Relaxed structures: P-3m1 BaMg2As2(10-11) on Cmce Ba2PdF6(111)

2 cells of BaMg2As2(10-11) on 1 of Ba2PdF6(111), with [1-210] along [01-1]; the film is strained by +1.8% and −2.8% in the plane and +0.4% along its normal. The learned potential PET-MAD placed the film on the substrate, for up to three pairs of terminations. DFT then relaxed up to 6 Å on each side of the interface, with the rest of the substrate held and the rest of the film rigid, and the same atoms of each slab alone.

The interface (28 As, 34 Ba, 60 F, 28 Mg and 10 Pd atoms), relaxed in r2SCAN+rVV10:
160
Lattice="8.6838 0 0 2.1714 8.7971 0 0 0 60.48" pbc="T T F"
F 8.632 0.268 7.39
Ba 7.522 2.333 8.093
F 8.726 4.763 8.491
Ba 10.239 7.178 9.014
F 6.553 0.356 9.253
F 3.127 2.819 9.964
F 5.94 3.011 10.017
F 8.845 2.376 10.223
Pd 4.42 4.26 10.324
Pd 8.856 4.381 10.479
F 2.953 5.584 10.568
F 5.712 5.677 10.665
F 8.801 6.306 11.001
F 2.209 8.419 11.24
F 6.431 8.581 11.57
Ba 6.432 1.026 11.78
Ba 2.157 1.203 11.777
F 9.119 4.031 12.352
F 4.345 2.242 12.859
Ba 6.5 6.436 13.015
Ba 2.17 6.363 13.083
F 4.3 7.887 13.444
F 8.7 7.828 13.521
F 4.349 4.925 13.57
F 1.394 1.853 14.225
F 7.295 1.855 14.218
Pd 4.345 3.215 14.568
Pd 8.686 3.215 14.568
F 1.394 4.574 14.917
F 7.295 4.575 14.911
F 4.348 1.511 15.57
F 6.492 7.339 15.642
F 2.197 7.351 15.597
Ba 2.173 0.03 15.997
Ba 6.515 0.03 15.997
F 4.348 4.231 16.263
F 8.682 1.126 17.081
Ba 2.173 5.327 17.346
Ba 6.515 5.327 17.346
F 4.321 6.804 17.746
F 8.709 6.815 17.701
F 8.683 3.846 17.774
F 2.952 0.784 18.426
F 5.735 0.782 18.432
Pd 4.344 2.143 18.776
Pd 8.685 2.143 18.776
F 2.952 3.504 19.119
F 5.735 3.502 19.125
F 8.689 0.44 19.777
F 6.538 6.279 19.805
F 2.149 6.268 19.85
Ba 4.344 7.756 20.205
Ba 8.686 7.756 20.205
F 8.689 3.16 20.47
F 4.34 0.055 21.288
Ba 2.172 4.256 21.554
Ba 6.514 4.256 21.554
F 4.367 5.744 21.909
F 4.34 2.775 21.981
F 8.662 5.732 21.954
F 3.564 8.508 22.64
F 9.465 8.509 22.634
Pd 4.343 1.071 22.983
Pd 8.685 1.071 22.983
F 1.392 2.431 23.333
F 7.293 2.432 23.326
F 6.515 8.139 23.926
F 2.172 5.182 24.056
F 6.515 5.177 24.055
Ba 8.74 6.701 24.353
Ba 4.387 6.667 24.534
F 4.123 2.022 24.715
F 2.367 8.225 25.028
Ba 6.337 3.064 25.638
Ba 2.075 3.394 25.952
F 4.319 4.53 26.013
F 8.389 4.589 26.122
F 8.132 8.403 26.328
F 8.697 1.682 26.744
F 1.736 6.327 26.829
F 5.78 7.248 26.98
Pd 10.712 8.363 26.982
Pd 4.424 0.194 27.407
F 5.447 1.835 27.825
Ba 8.174 6.241 28.107
F 2.931 0.74 28.562
F 6.428 4.347 28.737
F 9.673 4.131 28.79
F 9.973 8.368 28.974
Ba 7.864 2.211 29.102
Mg 5.701 4.559 30.542
Mg 1.464 4.512 30.639
Ba 5.628 8.605 30.961
As 3.591 5.843 31.342
As 7.887 5.859 31.395
Ba 10.08 8.219 31.641
As 5.749 2.105 31.737
As 1.313 2.116 31.803
Mg 3.574 3.412 32.601
Mg 7.855 3.452 32.681
Mg 3.605 6.3 33.986
Mg 7.857 6.341 34.022
As 10.076 7.621 34.85
As 5.715 7.656 34.828
Ba 5.703 1.345 34.997
Ba 1.394 1.354 35.02
As 3.553 3.882 35.264
As 7.887 3.898 35.294
Mg 1.379 5.227 36.062
Mg 5.72 5.227 36.062
Mg 5.72 8.106 37.501
Mg 10.062 8.106 37.501
As 1.378 0.626 38.315
As 5.72 0.626 38.315
Ba 3.549 3.147 38.516
Ba 7.891 3.147 38.516
As 5.721 5.67 38.722
As 10.063 5.67 38.722
Mg 3.55 6.99 39.537
Mg 7.891 6.99 39.537
Mg 1.378 1.072 40.975
Mg 5.72 1.072 40.975
As 3.549 2.389 41.789
As 7.891 2.389 41.789
Ba 1.378 4.91 41.99
Ba 5.72 4.91 41.99
As 3.55 7.433 42.196
As 7.892 7.433 42.196
Mg 5.721 8.754 43.011
Mg 10.062 8.754 43.011
Mg 3.549 2.835 44.449
Mg 7.891 2.835 44.449
As 1.379 4.152 45.263
As 5.72 4.152 45.263
Ba 3.549 6.673 45.464
Ba 7.891 6.673 45.464
As 3.55 0.399 45.67
As 7.892 0.399 45.67
Mg 1.378 1.72 46.485
Mg 5.72 1.72 46.485
Mg 1.378 4.598 47.923
Mg 5.72 4.598 47.923
As 3.549 5.924 48.689
As 7.891 5.924 48.689
Ba 5.72 8.456 48.921
Ba 10.061 8.456 48.921
As 1.378 2.179 49.185
As 5.72 2.179 49.185
Mg 3.55 3.519 49.97
Mg 7.892 3.519 49.97
Mg 3.552 6.475 51.291
Mg 7.894 6.475 51.291
As 5.723 7.732 52.178
As 10.064 7.732 52.178
Ba 1.38 1.399 52.487
Ba 5.722 1.399 52.487
As 3.552 3.963 52.628
As 7.894 3.963 52.628
Mg 1.38 5.285 53.062
Mg 5.722 5.285 53.062

The strained slab of P-3m1 BaMg2As2(10-11) alone (28 As, 14 Ba and 28 Mg atoms), relaxed in r2SCAN+rVV10:
70
Lattice="8.6838 0 0 2.1714 8.7971 0 0 0 35.84" pbc="T T F"
Mg 1.373 4.548 6.872
Mg 5.715 4.548 6.872
As 3.544 5.871 7.282
As 7.886 5.871 7.282
Ba 5.716 8.414 7.441
Ba 10.058 8.414 7.442
As 1.373 2.091 7.726
As 5.715 2.091 7.726
Mg 3.545 3.358 8.608
Mg 7.887 3.358 8.608
Mg 3.545 6.317 9.946
Mg 7.887 6.317 9.946
As 5.716 7.657 10.733
As 10.058 7.658 10.733
Ba 1.374 1.373 10.987
Ba 5.716 1.373 10.987
As 3.546 3.907 11.219
As 7.888 3.907 11.219
Mg 1.375 5.235 11.993
Mg 5.717 5.235 11.993
Mg 5.717 8.114 13.432
Mg 10.059 8.114 13.432
As 1.375 0.634 14.245
As 5.717 0.634 14.245
Ba 3.546 3.155 14.446
Ba 7.888 3.155 14.446
As 5.718 5.678 14.652
As 10.06 5.678 14.652
Mg 3.546 6.998 15.467
Mg 7.888 6.998 15.467
Mg 1.375 1.08 16.906
Mg 5.717 1.08 16.906
As 3.546 2.397 17.72
As 7.888 2.397 17.72
Ba 1.375 4.918 17.921
Ba 5.717 4.918 17.921
As 3.547 7.441 18.126
As 7.889 7.441 18.126
Mg 5.718 8.761 18.941
Mg 10.059 8.761 18.941
Mg 3.546 2.843 20.38
Mg 7.888 2.843 20.38
As 1.375 4.16 21.194
As 5.717 4.16 21.194
Ba 3.546 6.681 21.395
Ba 7.888 6.681 21.395
As 3.547 0.407 21.6
As 7.889 0.407 21.6
Mg 1.375 1.727 22.415
Mg 5.717 1.727 22.415
Mg 1.375 4.606 23.854
Mg 5.717 4.606 23.854
As 3.546 5.932 24.62
As 7.888 5.932 24.62
Ba 5.716 8.464 24.851
Ba 10.058 8.464 24.851
As 1.375 2.187 25.116
As 5.716 2.187 25.116
Mg 3.547 3.527 25.901
Mg 7.889 3.527 25.901
Mg 3.549 6.483 27.222
Mg 7.89 6.483 27.222
As 5.719 7.74 28.108
As 10.061 7.74 28.108
Ba 1.377 1.407 28.418
Ba 5.719 1.407 28.418
As 3.549 3.971 28.559
As 7.891 3.971 28.559
Mg 1.377 5.293 28.992
Mg 5.719 5.293 28.992
